Relaxed structures: GaAs/Al0.4375Ga0.5625As0.75P0.25 on GaAs(001)

Each layer is strained to the substrate's lattice, and an alloy is one quasirandom cell.

A superlattice of the two layers (Al10As42Ga38P6), relaxed in r2SCAN:
96
Lattice="7.9917 0 0 0 7.9917 0 0 0 33.6357" pbc="T T T"
Ga 0.008 0.001 0.705
Ga 3.997 4.032 0.687
Ga 7.99 3.993 0.719
Ga 3.985 7.953 0.671
As 2.006 4.001 2.114
As 5.985 4.001 2.113
As 2.005 7.986 2.112
As 5.984 7.984 2.094
Ga 2.007 1.997 3.518
Ga 5.984 1.994 3.511
Ga 1.998 5.993 3.53
Ga 5.993 5.997 3.524
As 3.997 1.996 4.94
As 7.99 1.996 4.922
As 3.997 5.995 4.94
As 7.99 5.995 4.938
Ga 0 0.002 6.348
Ga 7.991 3.992 6.346
Ga 3.996 0 6.354
Ga 3.997 3.995 6.352
As 1.997 0.001 7.763
As 5.995 0.001 7.763
As 1.997 3.995 7.763
As 5.995 3.995 7.763
Ga 1.998 1.997 9.177
Ga 5.994 1.998 9.175
Ga 1.997 5.995 9.176
Ga 5.994 5.994 9.175
As 3.997 1.997 10.59
As 7.99 1.997 10.59
As 3.997 5.996 10.592
As 7.99 5.996 10.591
Ga 4 0.002 12.01
Ga 7.988 0.001 12.008
Ga 0 3.996 12.002
Ga 3.996 3.995 12.005
As 1.996 0.003 13.413
As 5.996 0.004 13.433
As 1.996 3.995 13.413
As 5.996 3.995 13.416
Ga 1.994 1.996 14.83
Ga 5.999 2.008 14.847
Ga 1.998 5.997 14.819
Ga 5.995 5.988 14.834
As 3.987 2.012 16.244
As 0.008 5.979 16.243
As 3.989 5.981 16.24
As 0.01 2.01 16.267
Ga 3.993 0 17.627
Ga 0.004 7.977 17.646
Al 0.047 4.007 17.694
Al 3.95 3.997 17.677
As 5.986 4.004 19.044
As 5.984 7.985 19.046
P 2.008 4.004 19.055
As 2.009 7.989 19.051
Al 2 2.042 20.41
Ga 5.992 1.999 20.445
Ga 2.043 5.958 20.437
Ga 5.947 5.994 20.472
As 0.009 2.005 21.839
As 3.988 2.002 21.839
As 0.006 5.986 21.818
P 3.988 5.985 21.821
Al 0 4.009 23.242
Ga 3.997 4.05 23.206
Ga 3.991 7.934 23.193
Ga 0.005 7.977 23.231
As 2.004 4.022 24.636
As 5.987 4.018 24.636
As 2.008 7.966 24.633
As 5.985 7.969 24.632
Al 2.006 1.995 26
Al 5.985 2.001 26.016
Al 1.999 5.996 26.082
Ga 5.993 5.99 26.089
As 0.007 2.006 27.415
As 3.988 2.007 27.415
P 0.007 5.985 27.409
P 3.99 5.985 27.408
Al 3.955 4.045 28.792
Al 0.043 4.052 28.801
Ga 0.002 7.933 28.77
Ga 3.994 7.941 28.753
P 2.006 4.026 30.162
As 5.988 4.022 30.159
As 2.007 7.969 30.173
As 5.985 7.965 30.17
Al 2.001 2.049 31.497
Ga 5.992 2.002 31.539
Ga 2.045 5.952 31.576
Ga 5.943 5.988 31.61
As 0.012 2.005 32.929
As 3.984 2.005 32.931
As 0.006 5.986 32.952
P 3.986 5.984 32.958
